Relaxed structures: R-3m PtCoO2(01-12) on I4/mmm WSi2(101)

3 cells of PtCoO2(01-12) on 4 of WSi2(101), with [01-1-1] along [010]; the film is strained by +4.0% and −0.2% in the plane and −1.3% along its normal. The learned potential PET-MAD placed the film on the substrate, for up to three pairs of terminations. DFT then relaxed up to 6 Å on each side of the interface, with the rest of the substrate held and the rest of the film rigid, and the same atoms of each slab alone.

The interface (15 Co, 30 O, 15 Pt, 32 Si and 16 W atoms), relaxed in r2SCAN+rVV10:
108
Lattice="-6.4072 0 0 0 -8.4275 0 0 0 35.84" pbc="T T F"
Si -4.802 -5.374 6.833
Si -1.598 -5.374 6.833
Si -6.404 -1.161 6.833
Si -3.2 -1.161 6.833
W -4.803 -7.815 7.778
W -1.599 -7.815 7.778
W -6.405 -3.601 7.778
W -3.201 -3.601 7.778
Si -6.405 -6.028 8.674
Si -3.201 -6.028 8.674
Si -4.803 -1.814 8.674
Si -1.599 -1.814 8.674
Si -4.804 -4.218 9.666
Si -1.6 -4.218 9.666
Si -6.405 -0.004 9.666
Si -3.202 -0.004 9.666
W -4.805 -6.635 10.696
W -1.602 -6.635 10.696
W -3.203 -2.421 10.696
W 0 -2.421 10.696
Si -6.406 -4.837 11.656
Si -3.203 -4.837 11.656
Si -4.805 -0.623 11.656
Si -1.601 -0.623 11.656
Si -4.806 -3.013 12.649
Si -1.597 -3.012 12.643
Si -3.204 -7.233 12.657
Si -0.004 -7.236 12.651
W -4.815 -5.439 13.612
W -1.606 -5.432 13.629
W -3.2 -1.206 13.629
W -0.006 -1.206 13.647
Si -3.17 -3.619 14.602
Si -0.018 -3.62 14.628
Si -1.613 -7.862 14.683
Si -4.818 -7.842 14.658
Si -3.187 -6.043 15.627
Si -0.044 -6.029 15.602
Si -4.793 -1.827 15.611
Si -1.63 -1.798 15.668
W -4.74 -4.246 16.413
W -1.605 -4.25 16.549
W -6.352 -0.072 16.645
W -3.279 -0.032 16.595
Si -4.967 -6.49 17.405
Si -6.343 -2.612 17.403
Si -1.637 -6.782 17.468
Si -3.244 -2.512 17.479
O -5.714 -0.145 18.819
O -5.684 -5.825 18.914
O -5.776 -2.839 19.008
Co -4.552 -4.336 19.29
Co -4.443 -1.496 19.346
Co -4.439 -7.212 19.408
Pt -1.305 -5.686 19.436
Pt -1.258 -0.135 19.421
Pt -1.389 -2.897 19.478
O -3.324 -5.711 19.866
O -3.371 -2.944 19.917
O -3.262 -0.144 19.912
O -5.011 -7.135 21.272
O -5.032 -4.331 21.265
O -5.031 -1.5 21.253
Pt -0.591 -7.122 21.742
Co -3.818 -5.718 21.713
Co -3.842 -2.922 21.732
Pt -0.606 -1.506 21.742
Co -3.806 -0.113 21.729
Pt -0.597 -4.325 21.767
O -2.598 -7.126 22.202
O -2.612 -4.317 22.206
O -2.612 -1.517 22.207
O -4.29 -5.723 23.548
O -4.295 -2.912 23.561
O -4.293 -0.102 23.556
Co -3.08 -7.126 24.032
Pt -6.285 -5.72 24.032
Co -3.08 -4.317 24.032
Pt -6.285 -2.911 24.032
Co -3.08 -1.508 24.032
Pt -6.285 -0.102 24.032
O -1.882 -5.723 24.518
O -1.882 -2.913 24.518
O -1.882 -0.104 24.518
O -3.553 -7.125 25.854
O -3.553 -4.316 25.854
O -3.553 -1.507 25.854
Pt -5.553 -7.125 26.297
Pt -5.553 -4.315 26.297
Pt -5.553 -1.506 26.297
Co -2.356 -5.721 26.354
Co -2.356 -2.912 26.354
Co -2.356 -0.103 26.354
O -1.153 -7.125 26.801
O -1.153 -4.316 26.801
O -1.153 -1.507 26.801
O -2.792 -5.72 28.228
O -2.792 -2.91 28.228
O -2.792 -0.101 28.228
Co -1.482 -7.124 28.606
Pt -4.832 -5.716 28.567
Co -1.482 -4.315 28.606
Pt -4.832 -2.907 28.567
Co -1.482 -1.506 28.606
Pt -4.832 -0.098 28.567
O -0.352 -5.719 29.055
O -0.352 -2.91 29.055
O -0.352 -0.101 29.055

The strained slab of R-3m PtCoO2(01-12) alone (15 Co, 30 O and 15 Pt atoms), relaxed in r2SCAN+rVV10:
60
Lattice="-6.4072 0 0 0 -8.4275 0 0 0 24" pbc="T T F"
O -5.828 -5.701 6.947
O -5.828 -2.892 6.947
O -5.828 -0.083 6.947
Co -4.708 -7.106 7.411
Pt -1.35 -5.701 7.444
Co -4.708 -4.296 7.411
Pt -1.35 -2.892 7.444
Co -4.708 -1.487 7.411
Pt -1.35 -0.083 7.444
O -3.405 -5.701 7.812
O -3.405 -2.892 7.812
O -3.405 -0.083 7.812
O -5.048 -7.105 9.224
O -5.048 -4.296 9.224
O -5.048 -1.487 9.224
Pt -0.627 -7.105 9.717
Co -3.832 -5.701 9.667
Pt -0.627 -4.296 9.717
Co -3.832 -2.891 9.666
Pt -0.627 -1.487 9.717
Co -3.832 -0.082 9.667
O -2.62 -7.105 10.166
O -2.621 -4.296 10.166
O -2.621 -1.487 10.166
O -4.292 -5.7 11.518
O -4.293 -2.891 11.518
O -4.293 -0.082 11.518
Co -3.08 -7.106 12.001
Pt -6.285 -5.7 12
Co -3.08 -4.296 12.001
Pt -6.285 -2.89 12
Co -3.08 -1.487 12.001
Pt -6.285 -0.081 12
O -1.882 -5.702 12.486
O -1.882 -2.893 12.486
O -1.882 -0.084 12.486
O -3.552 -7.105 13.822
O -3.552 -4.296 13.822
O -3.552 -1.487 13.822
Pt -5.552 -7.104 14.266
Co -2.356 -5.7 14.322
Pt -5.552 -4.295 14.266
Co -2.356 -2.891 14.322
Pt -5.552 -1.486 14.266
Co -2.356 -0.082 14.322
O -1.153 -7.105 14.769
O -1.153 -4.295 14.769
O -1.153 -1.486 14.769
O -2.792 -5.699 16.196
O -2.792 -2.89 16.196
O -2.792 -0.081 16.196
Pt -4.831 -5.696 16.536
Pt -4.831 -2.886 16.536
Pt -4.831 -0.077 16.536
Co -1.482 -7.104 16.575
Co -1.482 -4.295 16.575
Co -1.482 -1.485 16.575
O -0.352 -5.699 17.023
O -0.352 -2.889 17.023
O -0.352 -0.08 17.023
